Relaxed surfaces of Fr3IO (Pm-3m)

Miller indices refer to the conventional cell with roughly a = 6.0 Å. A slab's termination, or an adsorbate's site, needn't be the most stable one. Unless it was free, the lattice is the bulk crystal's, which may come from another functional.

A (210) slab (36 Fr, 12 I and 12 O atoms), relaxed in r2SCAN with the first 24 atoms held:
60
Lattice="12.029 0 0 0 13.4489 0 0 0 32.8387" pbc="T T F"
Fr 3.007 4.035 13.73
Fr 9.022 4.035 13.73
I 0 10.759 13.73
I 6.015 10.759 13.73
Fr 0 1.345 15.074
O 3.007 1.345 15.074
Fr 6.015 1.345 15.074
O 9.022 1.345 15.074
Fr 3.007 8.069 15.074
Fr 9.022 8.069 15.074
I 0 5.38 16.419
I 6.015 5.38 16.419
Fr 3.007 12.104 16.419
Fr 9.022 12.104 16.419
Fr 3.007 2.69 17.764
Fr 9.022 2.69 17.764
Fr 0 9.414 17.764
O 3.007 9.414 17.764
Fr 6.015 9.414 17.764
O 9.022 9.414 17.764
I 0 0 19.109
I 6.015 0 19.109
Fr 3.007 6.724 19.109
Fr 9.022 6.724 19.109
Fr 2.82 1.166 8.572
I 11.925 7.985 8.651
Fr 11.55 12.06 8.774
Fr 6.79 12.838 8.848
Fr 9.147 5.309 9.81
Fr 2.869 5.527 9.781
O 2.362 12.423 9.754
O 8.945 12.038 9.881
Fr 2.936 9.874 10.368
I 5.903 2.795 11.072
Fr 9.122 9.517 11.118
I 0.113 2.885 11.188
O 8.836 6.553 12.132
Fr 9.232 0.192 12.25
O 2.941 6.595 12.18
Fr 0.071 6.89 12.446
Fr 5.943 6.832 12.501
Fr 3.007 13.371 12.469
Fr 11.958 3.927 20.338
Fr 6.086 3.869 20.393
Fr 9.022 10.837 20.37
Fr 3.218 10.567 20.589
O 2.822 4.206 20.707
O 8.956 4.164 20.659
Fr 3.107 1.242 21.72
I 6.128 7.874 21.651
I 11.918 7.964 21.767
Fr 8.951 0.885 22.471
Fr 3.133 5.45 23.029
O 2.93 12.17 22.958
Fr 8.883 5.232 23.057
O 8.377 11.785 23.085
Fr 0.775 11.37 23.991
Fr 5.535 12.148 24.065
I 5.91 2.774 24.187
Fr 8.834 9.593 24.267

A (210) slab (18 Fr, 6 I and 6 O atoms), relaxed in r2SCAN with the first 10 atoms held:
30
Lattice="6.0145 0 0 0 13.4489 0 0 0 31.4938" pbc="T T F"
Fr 3.007 4.035 13.73
I 0 10.759 13.73
Fr 0 1.345 15.074
O 3.007 1.345 15.074
Fr 3.007 8.069 15.074
I 0 5.38 16.419
Fr 3.007 12.104 16.419
Fr 3.007 2.69 17.764
Fr 0 9.414 17.764
O 3.007 9.414 17.764
Fr 3.007 1.246 8.573
I 0 7.958 8.759
Fr 0 11.854 9.364
Fr 3.007 5.536 9.774
O 3.007 12.435 9.762
Fr 3.007 9.494 10.803
I 0 2.631 11.087
O 3.007 6.696 12.222
Fr 0 6.793 12.479
Fr 3.007 13.313 12.507
I 0 0.086 18.981
Fr 3.007 6.754 18.98
Fr 0 4.012 20.366
O 3.007 4.321 20.822
Fr 3.007 10.379 20.806
Fr 3.007 1.075 21.603
I 0 7.812 21.636
O 3.007 12.215 22.839
Fr 3.007 5.647 23.051
Fr 0 11.708 23.569

A (211) slab (18 Fr, 6 I and 6 O atoms), relaxed in r2SCAN with the first 12 atoms held:
30
Lattice="8.5058 0 0 0 10.4175 0 0 0 31.4325" pbc="T T F"
Fr 2.126 3.472 13.261
Fr 6.379 3.472 13.261
O 0 1.736 14.489
I 0 6.945 14.489
Fr 4.253 6.945 14.489
Fr 2.126 0 15.716
Fr 6.379 0 15.716
Fr 0 3.472 16.944
I 4.253 3.472 16.944
O 4.253 8.681 16.944
Fr 2.126 6.945 18.172
Fr 6.379 6.945 18.172
Fr 8.1 10.187 7.86
Fr 4.25 3.234 9.707
I 0.001 3.412 9.758
O 8.496 8.586 9.77
Fr 2.223 7.006 10.317
Fr 6.486 6.922 10.822
O 4.223 4.919 11.691
Fr 0.113 0.017 12.041
I 4.319 10.347 12.16
I 0.066 0.07 19.272
Fr 4.366 10.401 19.392
O 8.476 5.498 19.742
Fr 2.233 3.496 20.61
Fr 6.476 3.412 21.115
O 4.243 1.832 21.662
I 4.254 7.005 21.675
Fr 8.503 7.183 21.725
Fr 3.847 0.231 23.572

A (110) slab (12 Fr, 4 I and 4 O atoms), relaxed in r2SCAN with the first 12 atoms held:
20
Lattice="6.0145 0 0 0 8.5058 0 0 0 33.7116" pbc="T T F"
Fr 3.007 2.126 12.603
Fr 3.007 6.379 12.603
I 0 0 14.729
Fr 0 4.253 14.729
O 3.007 4.253 14.729
Fr 3.007 2.126 16.856
Fr 3.007 6.379 16.856
Fr 0 0 18.982
O 3.007 0 18.982
I 0 4.253 18.982
Fr 3.007 2.126 21.109
Fr 3.007 6.379 21.109
Fr 3.007 6.445 8.58
Fr 0 0.415 10.348
O 3.007 8.26 10.399
I 0 4.505 10.598
I 0 0.253 23.114
O 3.007 4.007 23.313
Fr 0 4.668 23.364
Fr 3.007 2.192 25.131

A (100) slab (9 Fr, 3 I and 3 O atoms), relaxed in r2SCAN with the first 5 atoms held:
15
Lattice="6.0145 0 0 0 6.0145 0 0 0 31.7363" pbc="T T F"
I 0 0 14.365
Fr 3.007 3.007 14.365
Fr 3.007 0 17.372
Fr 0 3.007 17.372
O 3.007 3.007 17.372
Fr 3.007 3.007 8.434
I 0 0 8.744
O 3.007 3.007 11.181
Fr 3.007 0 11.408
Fr 0 3.007 11.408
Fr 3.007 3.007 20.406
I 0 0 20.548
O 3.007 3.007 23.237
Fr 3.007 0 23.529
Fr 0 3.007 23.529
